Relaxed point defects in BaZn2Al5 (Immm)

Each is one defect in a periodic cell, named by the atoms that it adds and removes. Nearby atoms may have rearranged, and its site needn't be the most stable one. Unless it was free, the lattice is the bulk crystal's, which may come from another functional.

One Ba vacancy (Al40Ba7Zn16), relaxed in r2SCAN:
63
Lattice="-8.5366 7.3408 0 0 -7.3408 -10.1925 -17.0733 -14.6816 -20.3849" pbc="T T T"
Al -21.356 -13.349 -26.955
Ba -14.932 -18.352 -25.481
Al -19.218 -14.682 -25.466
Al -17.073 -16.025 -23.994
Al -21.327 -13.349 -24.008
Al -17.073 -13.339 -23.994
Zn -19.142 -14.682 -22.919
Zn -15.004 -14.682 -22.919
Zn -21.342 -11.011 -22.89
Zn -17.073 -10.977 -22.906
Al -19.101 -12.383 -21.801
Al -15.045 -12.383 -21.801
Al -19.228 -9.682 -21.844
Al -23.582 -9.64 -21.801
Ba -12.864 -14.682 -20.385
Al -17.073 -10.956 -20.385
Al -15.045 -12.383 -18.969
Al -10.691 -12.34 -18.926
Al -19.228 -9.682 -18.926
Al -14.918 -9.682 -18.926
Zn -17.073 -10.977 -17.863
Zn -12.805 -11.011 -17.88
Zn -19.22 -7.341 -17.808
Zn -14.927 -7.341 -17.808
Al -12.79 -8.673 -16.762
Al -12.79 -6.009 -16.762
Al -17.073 -8.67 -16.73
Al -17.073 -6.012 -16.73
Ba -10.678 -11.011 -15.289
Ba -6.396 -11.011 -15.289
Al -14.928 -7.341 -15.273
Al -10.681 -7.341 -15.304
Al -12.82 -8.673 -13.815
Al -8.537 -8.67 -13.847
Al -12.82 -6.009 -13.815
Al -8.537 -6.012 -13.847
Zn -10.683 -7.341 -12.77
Zn -6.39 -7.341 -12.77
Zn -12.805 -3.67 -12.697
Zn -8.537 -3.705 -12.714
Al -10.691 -4.999 -11.651
Al -6.382 -4.999 -11.651
Al -14.918 -2.341 -11.651
Al -10.564 -2.299 -11.609
Ba -8.537 -7.341 -10.192
Ba -4.21 -7.341 -10.192
Al -12.805 -3.67 -10.192
Al -8.537 -3.725 -10.192
Al -2.028 -5.042 -8.776
Al -10.564 -2.299 -8.776
Al -6.509 -2.299 -8.776
Al -6.382 -4.999 -8.734
Zn -8.537 -3.705 -7.671
Zn -4.268 -3.67 -7.688
Zn -10.606 0 -7.658
Zn -6.468 0 -7.658
Al -8.537 -1.343 -6.584
Al -4.283 -1.332 -6.57
Al -8.537 1.343 -6.584
Ba -2.141 -3.67 -5.096
Al -6.392 0 -5.112
Al -4.254 -1.332 -3.623
Al -4.268 3.67 0

One Zn vacancy (Al40Ba8Zn15), relaxed in r2SCAN:
63
Lattice="-8.5366 7.3408 0 0 -7.3408 -10.1925 -17.0733 -14.6816 -20.3849" pbc="T T T"
Al -21.394 -13.358 -26.98
Al -19.201 -14.682 -25.47
Ba -23.476 -11.026 -25.472
Al -17.073 -16.018 -24.017
Al -21.331 -13.351 -24.04
Al -17.073 -13.345 -24.017
Zn -19.185 -14.682 -22.937
Zn -14.939 -14.682 -22.945
Zn -21.338 -11.015 -22.899
Zn -17.077 -11.007 -22.899
Al -19.2 -12.351 -21.824
Al -14.939 -12.335 -21.796
Al -23.476 -9.688 -21.796
Al -19.215 -9.671 -21.824
Al -17.065 -11.001 -20.381
Al -12.813 -11.001 -20.381
Ba -21.384 -7.341 -20.327
Al -14.939 -9.695 -18.958
Al -10.68 -12.35 -18.923
Al -19.217 -9.673 -18.923
Al -14.939 -12.401 -18.777
Zn -17.075 -11 -17.866
Zn -12.803 -11 -17.866
Zn -19.226 -7.341 -17.797
Zn -14.939 -7.341 -17.82
Al -17.074 -8.674 -16.742
Al -12.804 -8.674 -16.742
Al -17.074 -6.008 -16.742
Al -12.804 -6.008 -16.742
Ba -10.671 -11.011 -15.293
Ba -6.402 -10.996 -15.279
Al -14.939 -7.341 -15.285
Al -10.678 -7.341 -15.278
Al -12.805 -8.677 -13.825
Al -8.548 -8.671 -13.847
Al -12.805 -6.004 -13.825
Al -8.548 -6.01 -13.847
Zn -6.402 -7.341 -12.928
Zn -10.694 -7.341 -12.745
Zn -12.801 -3.667 -12.706
Zn -8.54 -3.674 -12.706
Al -6.402 -5.03 -11.687
Al -14.939 -2.311 -11.687
Al -10.678 -5.01 -11.632
Al -10.663 -2.331 -11.632
Ba -8.532 -7.341 -10.203
Ba -4.273 -7.341 -10.203
Al -8.528 -3.68 -10.188
Al -4.276 -3.68 -10.188
Ba -8.494 0 -10.135
Al -6.402 -4.987 -8.765
Al -2.125 -5.009 -8.73
Al -10.662 -2.332 -8.73
Al -6.402 -2.28 -8.585
Zn -8.539 -3.681 -7.673
Zn -4.266 -3.681 -7.673
Zn -10.652 0 -7.605
Al -8.484 -1.323 -6.595
Al -4.321 -1.323 -6.595
Al -8.484 1.323 -6.595
Al -6.402 0 -5.37
Ba -2.134 -3.67 -5.1
Al -4.257 -1.331 -3.655

One Al vacancy (Al39Ba8Zn16), relaxed in r2SCAN:
63
Lattice="-8.5366 7.3408 0 0 -7.3408 -10.1925 -17.0733 -14.6816 -20.3849" pbc="T T T"
Al -21.313 -13.357 -26.939
Al -19.155 -14.682 -25.481
Ba -23.476 -11.068 -25.481
Al -17.05 -16.025 -24.022
Al -21.313 -13.357 -24.024
Al -17.05 -13.338 -24.022
Zn -19.178 -14.682 -22.963
Zn -14.939 -14.682 -22.941
Zn -21.337 -11.008 -22.897
Zn -17.078 -11.015 -22.897
Al -19.215 -12.349 -21.849
Al -14.939 -12.33 -21.803
Al -23.476 -9.692 -21.803
Al -19.2 -9.673 -21.849
Al -17.06 -11.011 -20.385
Al -12.818 -11.011 -20.385
Ba -21.349 -7.341 -20.368
Al -14.939 -9.692 -18.967
Al -14.939 -12.386 -18.856
Al -10.678 -12.349 -18.92
Al -19.215 -9.673 -18.92
Zn -17.078 -11.008 -17.872
Zn -12.8 -11.008 -17.872
Zn -19.178 -7.341 -17.807
Zn -14.939 -7.341 -17.829
Al -17.05 -8.684 -16.748
Al -12.828 -8.684 -16.748
Al -17.05 -5.998 -16.748
Al -12.828 -5.998 -16.748
Ba -10.671 -11.011 -15.289
Ba -6.402 -10.954 -15.289
Al -14.939 -7.341 -15.289
Al -10.724 -7.341 -15.289
Al -12.828 -8.684 -13.83
Al -8.566 -8.665 -13.831
Al -12.828 -5.998 -13.83
Al -8.566 -6.016 -13.831
Zn -6.402 -7.341 -13.031
Zn -10.701 -7.341 -12.771
Zn -12.8 -3.674 -12.705
Zn -8.541 -3.667 -12.705
Al -10.663 -5.008 -11.657
Al -6.402 -5.045 -11.722
Al -14.939 -2.296 -11.722
Al -10.678 -2.333 -11.657
Ba -8.529 -7.341 -10.21
Ba -4.276 -7.341 -10.21
Al -8.524 -3.67 -10.192
Al -4.281 -3.67 -10.192
Ba -8.529 0 -10.175
Al -6.402 -4.989 -8.774
Al -2.127 -5.008 -8.728
Al -10.663 -2.333 -8.728
Al -6.402 -2.296 -8.663
Zn -8.541 -3.674 -7.68
Zn -4.264 -3.674 -7.68
Zn -10.701 0 -7.614
Zn -6.402 0 -7.354
Al -8.566 -1.325 -6.554
Al -4.239 -1.325 -6.554
Al -8.566 1.325 -6.554
Ba -2.134 -3.67 -5.096
Al -4.239 -1.325 -3.639
